Relaxed point defects in Si2OSeS2 (P-4n2)

Each is one defect in a periodic cell, named by the atoms that it adds and removes. Nearby atoms may have rearranged, and its site needn't be the most stable one. Unless it was free, the lattice is the bulk crystal's, which may come from another functional.

O in place of one Si atom (O9S16Se8Si15, charge -4), loosely relaxed in r2SCAN:
48
Lattice="-8.1733 -8.1733 0 8.1733 -8.1733 0 0 -8.1733 8.4653" pbc="T T T"
S 0.803 -10.71 0.027
S 2.492 -7.521 0.037
S -0.649 -5.81 0.019
S -2.385 -8.931 0.075
S -5.299 -7.343 0.107
S 0.826 -2.158 0.2
Si -0.738 -9.764 1.153
Si 0.861 -6.76 1.189
Si 7.301 -9.466 1.255
Se -4.07 -12.318 1.649
Se 3.759 -12.032 1.709
O 6.587 -10.853 1.894
O -1.405 -10.875 2.141
O 1.468 -5.602 2.172
O 0.928 -13.259 2.456
Se 0.09 -8.283 2.649
Se -0.422 -16.209 2.796
Si 5.5 -11.394 2.96
Si -5.552 -13.128 3.128
Si -2.535 -11.53 3.1
Si 2.24 -12.93 3.188
S 6.467 -13.034 3.949
S 3.26 -14.627 4.163
S -4.737 -14.748 4.259
S -1.602 -13.04 4.253
S -6.48 -11.601 4.293
S -3.324 -9.902 4.258
S 4.931 -9.865 4.371
S 1.673 -11.414 4.614
Si 4.962 -13.925 5.206
Si -3.21 -13.814 5.422
Si -4.839 -10.823 5.441
Si 3.402 -10.772 5.591
Se 0.031 -16.486 5.833
O 5.669 -15.191 5.926
Se 0.358 -8.094 5.888
O 2.703 -17.834 6.388
O -2.544 -14.961 6.359
O 2.945 -9.65 6.645
Se 4.327 -12.445 6.833
Se -4.07 -12.349 6.908
Si 6.822 -15.428 7.205
Si -1.421 -15.633 7.337
Si 1.524 -17.228 7.355
Si -6.303 -16.914 7.56
S -1.318 -21.661 8.098
S 5.817 -17.061 8.216
O -0.311 -23.057 8.43

O in place of one Si atom (O9S16Se8Si15, charge -1, atomic moments summing to 0.6 μB), loosely relaxed in r2SCAN:
48
Lattice="-8.1733 -8.1733 0 8.1733 -8.1733 0 0 -8.1733 8.4653" pbc="T T T"
S -0.792 -14.082 0.009
S 0.777 -2.362 0.217
S -5.353 -7.549 0.294
O 0.219 -15.266 0.671
Si -0.814 -9.684 1.111
Si 0.766 -6.678 1.14
Si 7.296 -9.566 1.156
Se -4.131 -12.232 1.595
Se 3.76 -12.005 1.739
O -1.454 -10.843 2.054
O 6.605 -10.694 2.102
O 1.377 -5.51 2.099
Se -0.192 -15.938 2.38
O 1.026 -13.468 2.517
Se -0.014 -8.202 2.609
Si -2.593 -11.454 3.044
Si 5.462 -11.371 3.046
Si -5.632 -13.049 3.051
Si 2.306 -12.996 3.253
S 6.505 -13.005 3.941
S -4.816 -14.665 4.18
S 3.349 -14.68 4.184
S -1.677 -12.971 4.211
S -6.536 -11.51 4.218
S -3.358 -9.834 4.212
S 4.884 -9.843 4.434
S 1.706 -11.526 4.729
Si 5.006 -13.874 5.186
Si -3.302 -13.733 5.359
Si -4.9 -10.743 5.37
Se 0.013 -16.278 5.745
Si 3.451 -10.845 5.669
O 5.747 -15.105 5.965
Se 0.457 -8.115 5.984
O 2.658 -17.736 6.311
O -2.682 -14.911 6.302
Se -4.147 -12.269 6.846
O 2.977 -9.748 6.771
Se 4.493 -12.461 6.883
Si 6.784 -15.614 7.11
Si -1.509 -15.528 7.243
Si 1.475 -17.132 7.25
Si -6.365 -17.149 7.617
S 5.805 -17.166 8.188
S 0.687 -18.774 8.372
S -2.423 -17.084 8.384
S 2.391 -15.616 8.441
S -0.763 -13.921 8.441

O in place of one Si atom (O9S16Se8Si15, charge -3, atomic moments summing to 0.7 μB), loosely relaxed in r2SCAN:
48
Lattice="-8.1733 -8.1733 0 8.1733 -8.1733 0 0 -8.1733 8.4653" pbc="T T T"
S -2.39 -8.9 0.046
S 2.458 -7.496 0.032
S -0.677 -5.787 0.016
S 0.783 -2.246 0.124
O -0.301 -15.053 0.176
S -5.321 -7.451 0.261
Si -0.752 -9.721 1.142
Si 7.273 -9.538 1.122
Si 0.829 -6.732 1.193
Se -4.11 -12.24 1.638
Se 3.759 -12.063 1.712
O 6.603 -10.816 1.946
O -1.416 -10.858 2.103
O 1.441 -5.564 2.156
O 0.948 -13.37 2.507
Se -0.4 -16.101 2.558
Se 0.067 -8.259 2.662
Si 5.491 -11.406 2.97
Si -5.572 -13.094 3.106
Si -2.549 -11.492 3.078
Si 2.262 -12.982 3.216
S 6.484 -13.033 3.946
S -4.74 -14.719 4.21
S 3.3 -14.655 4.192
S -1.623 -13.019 4.22
S -6.487 -11.571 4.287
S -3.311 -9.875 4.261
S 4.927 -9.867 4.36
S 1.707 -11.461 4.642
Si 4.994 -13.928 5.211
Si -3.229 -13.787 5.392
Si -4.835 -10.801 5.426
Si 3.428 -10.781 5.608
Se 0.056 -16.379 5.826
O 5.716 -15.169 5.957
Se 0.411 -7.995 5.957
O -2.575 -14.946 6.328
O 2.712 -17.804 6.371
O 2.958 -9.655 6.654
Se 4.402 -12.437 6.838
Se -4.088 -12.34 6.89
Si 6.824 -15.478 7.234
Si 1.534 -17.201 7.324
Si -1.451 -15.589 7.316
Si -6.284 -16.951 7.598
S 5.776 -17.141 8.136
S -1.264 -21.836 8.308
S 0.769 -18.846 8.45

S in place of one Si atom (O8S17Se8Si15, charge +2), relaxed in r2SCAN:
48
Lattice="-8.1733 -8.1733 0 8.1733 -8.1733 0 0 -8.1733 8.4653" pbc="T T T"
S 0.887 -2.153 0.493
S 5.844 -8.589 0.627
S 1.007 -14.84 1.008
Si -0.861 -9.781 0.956
Si 0.754 -6.788 1.125
Se -4.158 -12.464 1.528
Se 4.378 -12.267 1.663
Si 7.487 -9.491 1.686
O 1.658 -13.676 1.8
O -1.49 -10.994 1.84
O 1.319 -5.629 2.111
O 6.895 -10.726 2.54
Se -0.109 -8.335 2.506
Si -2.628 -11.539 2.888
Si -5.674 -13.157 3.039
Si 2.793 -13.123 3
Se 0.284 -16.135 3.201
Si 5.663 -11.435 3.344
S 1.645 -11.65 4.023
S -3.395 -9.852 3.957
S -1.702 -13.024 4.105
S -6.546 -11.549 4.136
S 3.486 -14.77 4.174
S -4.917 -14.719 4.27
S 4.721 -9.838 4.396
S 6.548 -12.943 4.568
Si -4.885 -10.732 5.207
Si -3.337 -13.727 5.292
Si 3.119 -10.834 5.369
Si 4.847 -13.779 5.544
Se 0.223 -15.833 5.743
Se -0.305 -8.396 6.001
O 2.686 -17.692 6.135
O -2.747 -14.902 6.268
O 2.419 -9.703 6.328
O 5.431 -14.86 6.647
Se -4.041 -12.149 6.744
Se 3.75 -12.359 6.882
Si 1.566 -17.16 7.168
Si -1.599 -15.526 7.207
Si 1.365 -9.03 7.344
Si 6.611 -15.538 7.534
S 0.643 -18.8 8.131
S -5.707 -15.436 8.148
S -2.439 -17.196 8.168
S 2.421 -15.69 8.431
S -0.728 -13.981 8.376
S -0.473 -21.991 8.453

S in place of one Si atom (O8S17Se8Si15, charge +1, atomic moments summing to 0.6 μB), loosely relaxed in r2SCAN:
48
Lattice="-8.1733 -8.1733 0 8.1733 -8.1733 0 0 -8.1733 8.4653" pbc="T T T"
S -0.662 -13.761 0.049
S 2.446 -7.453 0.059
S -0.726 -5.752 0.104
S 0.753 -2.334 0.078
S 5.781 -8.707 0.289
S 0.874 -14.954 1.022
Si -0.797 -9.734 1.091
Si 0.807 -6.717 1.224
Si 7.418 -9.631 1.315
Se -4.112 -12.367 1.603
Se 4.205 -12.406 1.569
O 1.488 -13.812 1.887
O -1.422 -10.937 1.999
O 6.787 -10.835 2.207
O 1.383 -5.568 2.221
Se -0.006 -8.286 2.622
Se 0.185 -16.357 2.836
Si 2.668 -13.194 2.989
Si -2.581 -11.495 3.005
Si -5.605 -13.095 3.131
Si 5.594 -11.487 3.115
S 1.607 -11.663 4.017
S -3.344 -9.827 4.108
S 3.385 -14.784 4.206
S -1.66 -12.999 4.206
S -6.51 -11.51 4.239
S 4.7 -9.856 4.158
S -4.835 -14.676 4.342
S 6.491 -12.967 4.361
Si 3.147 -10.801 5.261
Si -4.868 -10.687 5.334
Si -3.264 -13.721 5.418
Si 4.823 -13.75 5.447
Se 0.061 -16.172 5.863
Se -0.125 -8.09 5.916
O 2.48 -9.62 6.175
O 2.706 -17.668 6.279
O -2.67 -14.866 6.415
O 5.421 -14.838 6.514
Se 3.854 -12.259 6.82
Se -4.01 -12.132 6.83
Si 1.444 -8.975 7.239
Si 1.55 -17.109 7.284
Si -1.498 -15.497 7.35
Si 6.617 -15.447 7.431
S -5.602 -15.584 8.317
S 0.748 -18.778 8.358
S -2.417 -17.105 8.405

Se in place of one Si atom (O8S16Se9Si15, charge +2), relaxed in r2SCAN:
48
Lattice="-8.1733 -8.1733 0 8.1733 -8.1733 0 0 -8.1733 8.4653" pbc="T T T"
S 5.878 -8.627 0.55
S 1.009 -2.081 0.57
Se 0.888 -14.832 1.028
Si -0.87 -9.774 0.972
Si 0.733 -6.777 1.15
Se -4.187 -12.44 1.546
Se 4.282 -12.191 1.657
Si 7.487 -9.531 1.656
O 1.506 -13.465 1.894
O -1.504 -10.986 1.853
O 1.298 -5.618 2.132
O 6.902 -10.803 2.452
Se -0.117 -8.334 2.523
Si -2.646 -11.525 2.9
Si 2.715 -13.036 3.022
Si -5.694 -13.143 3.06
Se 0.166 -16.171 3.28
Si 5.677 -11.479 3.295
S -3.407 -9.839 3.974
S 3.395 -14.752 4.111
S -1.717 -13.013 4.111
S 1.68 -11.57 4.169
S -6.565 -11.541 4.17
S -4.925 -14.711 4.278
S 6.548 -13.077 4.409
S 4.852 -9.877 4.439
Si -4.896 -10.717 5.223
Si -3.347 -13.719 5.302
Si 4.858 -13.876 5.435
Si 3.247 -10.844 5.445
Se 0.208 -15.816 5.782
Se -0.195 -8.509 5.987
O 2.676 -17.677 6.154
O -2.759 -14.893 6.281
O 2.599 -9.716 6.441
O 5.429 -15.041 6.458
Se -4.045 -12.137 6.751
Se 3.93 -12.433 6.88
Si 1.56 -17.159 7.198
Si -1.626 -15.514 7.239
Si 6.626 -15.595 7.41
Si 1.496 -9.001 7.373
S 0.633 -18.799 8.147
S -5.637 -15.374 8.109
S -2.454 -17.191 8.191
S -0.625 -21.945 8.254
S 2.4 -15.666 8.44
S -0.752 -13.968 8.401

Se in place of one Si atom (O8S16Se9Si15, charge +1, atomic moments summing to 0.6 μB), loosely relaxed in r2SCAN:
48
Lattice="-8.1733 -8.1733 0 8.1733 -8.1733 0 0 -8.1733 8.4653" pbc="T T T"
S -1.616 -13.739 0.287
S -5.311 -7.782 0.479
Se 0.926 -14.705 0.941
Si 7.314 -9.685 1.012
Si 0.796 -6.74 1.146
Si -0.745 -9.75 1.161
Se -4.011 -12.337 1.585
Se 3.977 -12.164 1.614
O -1.347 -10.936 2.109
O 6.728 -10.783 2.056
O 1.428 -5.553 2.072
O 1.245 -13.597 2.327
Se -0.105 -16.232 2.453
Se 0.025 -8.237 2.647
Si -5.584 -13.147 3.045
Si 5.565 -11.406 3.028
Si 2.543 -12.988 3.141
Si -2.501 -11.508 3.096
S 6.496 -12.976 4.124
S -6.466 -11.532 4.112
S -4.8 -14.767 4.174
S 3.316 -14.661 4.189
S -1.632 -13.07 4.239
S -3.292 -9.878 4.21
S 4.833 -9.792 4.22
S 1.641 -11.442 4.292
Si 4.892 -13.766 5.294
Si -4.864 -10.792 5.337
Si -3.283 -13.838 5.369
Si 3.299 -10.688 5.402
Se 0.018 -16.376 5.786
O 5.496 -15.01 6.165
O 2.69 -17.796 6.283
O -2.693 -15.009 6.333
O 2.719 -9.502 6.377
Se 0.385 -7.35 6.542
Se -4.149 -12.34 6.809
Se 4.151 -12.245 6.794
Si 1.52 -17.206 7.255
Si -1.503 -15.617 7.271
Si 6.42 -15.382 7.45
Si -6.448 -17.105 7.526
S 5.692 -17.217 8.249
S 0.766 -18.834 8.425
S -2.373 -17.204 8.414
S 2.414 -15.667 8.429
S 0.715 -10.604 8.372
S -0.755 -14.004 8.458
